Relaxed surfaces of CdZn4Se4S (Imm2)

Miller indices refer to the conventional cell with roughly a = 4.1 Å, b = 20.4 Å, c = 5.8 Å. A slab's termination, or an adsorbate's site, needn't be the most stable one. Unless it was free, the lattice is the bulk crystal's, which may come from another functional.

A (010) slab (2 Cd, 2 S, 8 Se and 8 Zn atoms), relaxed in r2SCAN with the first 9 atoms held:
20
Lattice="4.0295 0 0 0 5.7222 0 0 0 32.6109" pbc="T T F"
S 2.015 4.157 13.255
Cd 0 5.697 13.255
Zn 2.015 2.949 15.252
Se 0 1.553 15.366
Se 2.015 4.405 17.245
Zn 0 0.097 17.338
Zn 2.015 2.958 19.227
Se 0 1.544 19.321
Se 2.015 4.414 21.2
Se 0 1.458 7.064
Zn 2.015 2.557 7.741
Zn 0 0.111 9.087
Se 2.015 4.411 9.275
Se 0 1.533 11.128
Zn 2.015 2.939 11.275
Zn 0 0.093 21.281
S 0 1.337 23.26
Cd 2.015 2.894 23.409
Zn 0 5.413 24.834
Se 2.015 4.37 25.588

A (010) slab (2 Cd, 2 S, 8 Se and 8 Zn atoms), relaxed in r2SCAN:
20
Lattice="4.0295 0 0 0 5.7222 0 0 0 32.6006" pbc="T T F"
Se 2.015 4.327 7.138
Zn 0 5.457 7.715
Se 0 1.605 9.194
Zn 2.015 3.017 9.192
S 2.015 4.198 11.243
Cd 0 0.022 11.319
Zn 2.015 3.01 13.247
Se 0 1.615 13.402
Se 2.015 4.46 15.251
Zn 0 0.152 15.37
Zn 2.015 3.013 17.231
Se 0 1.599 17.349
Se 2.015 4.476 19.199
Zn 0 0.149 19.353
Cd 2.015 2.883 21.282
S 0 1.337 21.357
Zn 0 0.156 23.409
Se 2.015 4.466 23.407
Zn 2.015 2.596 24.886
Se 0 1.466 25.463

A (100) slab (6 Cd, 6 S, 24 Se and 24 Zn atoms), relaxed in r2SCAN:
60
Lattice="5.7222 0 0 0 20.1098 0 0 0 24.4538" pbc="T T F"
Se 1.579 2.167 6.969
S 1.284 10.055 7.049
Se 1.579 17.943 6.969
Se 1.56 6.12 7.079
Se 1.56 13.99 7.079
Cd 0.316 0 7.574
Zn 0.425 4.119 7.695
Zn 0.383 8.092 7.709
Zn 0.383 12.017 7.709
Zn 0.425 15.99 7.695
Zn 2.856 2.002 9.031
Zn 2.856 18.108 9.031
S 4.082 0 9.132
Zn 2.859 5.998 9.133
Cd 2.742 10.055 9.106
Zn 2.859 14.112 9.133
Se 4.312 4.005 9.233
Se 4.312 16.104 9.233
Se 4.324 7.961 9.305
Se 4.324 12.149 9.305
Se 1.485 2.101 11.116
Se 1.485 18.008 11.116
Cd 5.596 0 11.211
Se 1.47 6.073 11.207
S 1.239 10.055 11.218
Se 1.47 14.037 11.207
Zn 0.025 4.08 11.254
Zn 0.009 8.07 11.331
Zn 0.009 12.04 11.331
Zn 0.025 16.03 11.254
Zn 2.871 1.985 13.123
Zn 2.871 18.124 13.123
S 4.1 0 13.236
Se 4.331 3.982 13.246
Zn 2.886 5.975 13.199
Cd 2.735 10.055 13.243
Zn 2.886 14.135 13.199
Se 4.331 16.128 13.246
Se 4.346 7.954 13.338
Se 4.346 12.156 13.338
Se 1.463 2.094 15.148
Se 1.463 18.016 15.148
Se 1.451 6.05 15.22
Se 1.451 14.06 15.22
Cd 5.603 0 15.348
Zn 5.72 4.057 15.321
S 1.221 10.055 15.321
Zn 5.72 16.053 15.321
Zn 5.717 8.053 15.423
Zn 5.717 12.057 15.423
Zn 3.244 1.962 16.745
Zn 3.244 18.147 16.745
Zn 3.286 5.936 16.759
Zn 3.286 14.174 16.759
Cd 3.177 10.055 16.88
S 4.146 0 17.405
Se 4.421 3.935 17.375
Se 4.421 16.175 17.375
Se 4.44 7.888 17.484
Se 4.44 12.222 17.484

A (152) slab (6 Cd, 6 S, 24 Se and 24 Zn atoms), relaxed in r2SCAN with the first 20 atoms held:
60
Lattice="9.8839 0 0 3.2719 11.6239 0 0 0 24.701" pbc="T T F"
S 7.335 0.055 11.226
Cd 9.869 0.01 11.303
Zn 6.636 2.277 11.376
Se 10.764 4.575 11.385
Zn 3.341 4.663 11.42
Zn 9.926 6.882 11.358
Se 7.465 6.956 11.417
Se 4.171 9.163 11.357
Zn 6.622 9.275 11.39
Se 4.185 2.361 11.457
S 7.321 10.508 13.244
Cd 9.856 10.464 13.321
Zn 3.35 1.106 13.394
Se 7.479 3.404 13.403
Zn 9.94 3.492 13.438
Zn 6.641 5.712 13.376
Se 4.179 5.786 13.435
Se 10.769 7.992 13.375
Zn 3.336 8.105 13.408
Se 0.899 1.19 13.475
S 4.015 2.43 7.069
Se 10.704 11.373 7.148
Se 10.682 4.602 7.237
Se 7.39 6.842 7.238
Se 4.105 9.216 7.247
Cd 6.376 2.04 7.665
Zn 3.101 4.35 7.799
Zn 6.387 8.907 7.848
Zn 12.983 11.305 7.828
Zn 9.678 6.661 7.883
S 0.754 1.237 9.211
Cd 3.297 1.245 9.18
Zn 9.947 3.487 9.274
Zn 6.654 5.85 9.341
Zn 3.345 8.099 9.273
Zn 9.948 10.485 9.288
Se 4.175 5.786 9.395
Se 10.763 8.144 9.423
Se 7.48 10.39 9.367
Se 7.495 3.547 9.462
S 4.046 9.352 15.265
Se 4.228 2.279 15.377
Se 10.809 4.647 15.431
Se 7.486 6.868 15.364
Cd 6.584 9.362 15.431
Se 7.515 0.014 15.49
Zn 6.697 2.329 15.519
Zn 3.403 4.602 15.488
Zn 9.938 6.964 15.492
Zn 3.373 11.589 15.487
Zn 9.748 3.099 16.929
Zn 6.458 5.397 16.939
Cd 3.056 7.792 16.949
Zn 3.161 0.847 16.968
Zn 9.669 10.098 16.953
S 10.531 8.068 17.429
Se 0.861 1.022 17.554
Se 7.471 3.349 17.588
Se 4.177 5.571 17.592
Se 7.431 10.437 17.681
